Relaxed surfaces of MoRh2Pt6 (P-31m)

Miller indices refer to the conventional cell with roughly a = 4.8 Å, c = 6.8 Å. A slab's termination, or an adsorbate's site, needn't be the most stable one. Unless it was free, the lattice is the bulk crystal's, which may come from another functional.

A (0001) slab (2 Mo, 12 Pt and 4 Rh atoms), relaxed in r2SCAN:
18
Lattice="4.794 0 0 -2.397 4.1517 0 0 0 25.703" pbc="T T F"
Pt 3.222 0 7.283
Pt 0.786 1.361 7.283
Pt -1.611 2.79 7.283
Mo 0 0 9.454
Rh 2.397 1.384 9.524
Rh 0 2.768 9.524
Pt 1.57 0 11.676
Pt -0.785 1.359 11.676
Pt 1.612 2.792 11.676
Pt 3.224 0 14.027
Pt 0.785 1.359 14.027
Pt -1.612 2.792 14.027
Mo 0 0 16.249
Rh 2.397 1.384 16.179
Rh 0 2.768 16.179
Pt 1.572 0 18.42
Pt -0.786 1.361 18.42
Pt 1.611 2.79 18.42

A (0001) slab with F added as an adsorbate (1 F, 6 Mo, 36 Pt and 12 Rh atoms), relaxed in r2SCAN with the first 27 atoms held:
55
Lattice="0 8.3034 0 -7.191 4.1517 0 0 0 25.703" pbc="T T F"
Pt -1.611 2.79 6.033
Pt -3.969 4.152 6.033
Pt -6.405 5.513 6.033
Pt -1.611 5.513 6.033
Pt -4.008 6.942 6.033
Pt -6.366 8.303 6.033
Pt -1.572 8.303 6.033
Pt -4.008 9.665 6.033
Pt -6.405 11.094 6.033
Mo 0 0 8.204
Mo -2.397 4.152 8.204
Mo -4.794 8.303 8.204
Rh -2.397 1.384 8.274
Rh -4.794 2.768 8.274
Rh 0 2.768 8.274
Rh -4.794 5.536 8.274
Rh 0 5.536 8.274
Rh -2.397 6.92 8.274
Pt -0.785 1.359 10.426
Pt -3.182 2.792 10.426
Pt -5.621 4.152 10.426
Pt -0.827 4.152 10.426
Pt -3.182 5.511 10.426
Pt -5.579 6.944 10.426
Pt -0.785 6.944 10.426
Pt -3.224 8.303 10.426
Pt -5.579 9.663 10.426
Pt -1.607 2.784 12.778
Pt -3.964 4.146 12.775
Pt -6.4 5.506 12.783
Pt -1.607 5.506 12.775
Pt -4.004 6.935 12.793
Pt -6.359 8.298 12.774
Pt -1.568 8.295 12.784
Pt -4.006 9.657 12.774
Pt -6.404 11.093 12.772
Rh -7.189 6.922 14.925
Rh -7.186 9.689 14.92
Rh -2.399 9.686 14.926
Rh -4.796 11.068 14.92
Mo -2.4 4.157 14.99
Rh -4.772 5.526 14.957
Rh -2.401 6.893 14.96
Mo -4.798 8.313 14.998
Mo -7.18 12.442 14.996
Pt -0.789 1.369 17.172
Pt -3.181 2.782 17.154
Pt -0.817 4.148 17.154
Pt -5.631 4.156 17.161
Pt -3.202 5.548 17.184
Pt -5.6 6.959 17.172
Pt -0.782 6.956 17.161
Pt -3.225 8.33 17.172
Pt -5.584 9.674 17.178
F -3.123 5.384 19.164

A (0001) slab with F added as an adsorbate (1 F, 6 Mo, 36 Pt and 12 Rh atoms), relaxed in r2SCAN with the first 27 atoms held:
55
Lattice="0 8.3034 0 -7.191 4.1517 0 0 0 25.703" pbc="T T F"
Pt -1.611 2.79 6.033
Pt -3.969 4.152 6.033
Pt -6.405 5.513 6.033
Pt -1.611 5.513 6.033
Pt -4.008 6.942 6.033
Pt -6.366 8.303 6.033
Pt -1.572 8.303 6.033
Pt -4.008 9.665 6.033
Pt -6.405 11.094 6.033
Mo 0 0 8.204
Mo -2.397 4.152 8.204
Mo -4.794 8.303 8.204
Rh -2.397 1.384 8.274
Rh -4.794 2.768 8.274
Rh 0 2.768 8.274
Rh -4.794 5.536 8.274
Rh 0 5.536 8.274
Rh -2.397 6.92 8.274
Pt -0.785 1.359 10.426
Pt -3.182 2.792 10.426
Pt -5.621 4.152 10.426
Pt -0.827 4.152 10.426
Pt -3.182 5.511 10.426
Pt -5.579 6.944 10.426
Pt -0.785 6.944 10.426
Pt -3.224 8.303 10.426
Pt -5.579 9.663 10.426
Pt -1.609 2.786 12.764
Pt -3.967 4.141 12.781
Pt -6.399 5.497 12.762
Pt -1.603 5.506 12.781
Pt -4.008 6.941 12.769
Pt -6.362 8.303 12.785
Pt -1.561 8.29 12.762
Pt -4.01 9.661 12.785
Pt -6.395 11.077 12.828
Rh -4.797 5.53 14.914
Rh -7.186 6.894 14.916
Rh -2.39 6.919 14.914
Rh -2.378 9.67 14.916
Mo -0.043 0.074 15.007
Rh -4.735 2.752 14.992
Mo -2.395 4.148 14.969
Rh -0.016 5.476 14.992
Mo -4.781 8.281 15
Pt -3.197 5.537 17.147
Pt -0.772 1.337 17.156
Pt -3.216 2.802 17.165
Pt -5.623 4.15 17.165
Pt -0.818 4.186 17.165
Pt -5.574 6.939 17.173
Pt -0.782 6.945 17.165
Pt -3.222 8.297 17.173
Pt -5.579 9.663 17.177
F -1.753 3.037 18.896

A (0001) slab with F added as an adsorbate (1 F, 6 Mo, 36 Pt and 12 Rh atoms), relaxed in r2SCAN with the first 27 atoms held:
55
Lattice="0 8.3034 0 -7.191 4.1517 0 0 0 25.703" pbc="T T F"
Pt -1.611 2.79 6.033
Pt -3.969 4.152 6.033
Pt -6.405 5.513 6.033
Pt -1.611 5.513 6.033
Pt -4.008 6.942 6.033
Pt -6.366 8.303 6.033
Pt -1.572 8.303 6.033
Pt -4.008 9.665 6.033
Pt -6.405 11.094 6.033
Mo 0 0 8.204
Mo -2.397 4.152 8.204
Mo -4.794 8.303 8.204
Rh -2.397 1.384 8.274
Rh -4.794 2.768 8.274
Rh 0 2.768 8.274
Rh -4.794 5.536 8.274
Rh 0 5.536 8.274
Rh -2.397 6.92 8.274
Pt -0.785 1.359 10.426
Pt -3.182 2.792 10.426
Pt -5.621 4.152 10.426
Pt -0.827 4.152 10.426
Pt -3.182 5.511 10.426
Pt -5.579 6.944 10.426
Pt -0.785 6.944 10.426
Pt -3.224 8.303 10.426
Pt -5.579 9.663 10.426
Pt -1.611 2.797 12.774
Pt -3.966 4.153 12.768
Pt -6.405 5.51 12.768
Pt -1.612 5.518 12.787
Pt -4.01 6.944 12.768
Pt -6.37 8.3 12.787
Pt -1.566 8.3 12.774
Pt -4.014 9.661 12.774
Pt -6.4 11.092 12.787
Rh -2.397 1.384 14.912
Rh -4.776 2.779 14.936
Rh -4.794 5.536 14.921
Rh 0 5.536 14.927
Rh -7.19 6.898 14.936
Rh -2.416 6.93 14.936
Mo -0.002 0.04 15.009
Mo -2.431 4.13 15.009
Mo -4.758 8.285 15.009
Pt -0.781 1.37 17.169
Pt -3.193 2.791 17.169
Pt -5.612 4.151 17.179
Pt -0.822 4.164 17.16
Pt -3.186 5.52 17.179
Pt -5.584 6.936 17.179
Pt -0.776 6.933 17.16
Pt -3.217 8.295 17.169
Pt -5.592 9.661 17.16
F -2.397 1.384 18.944
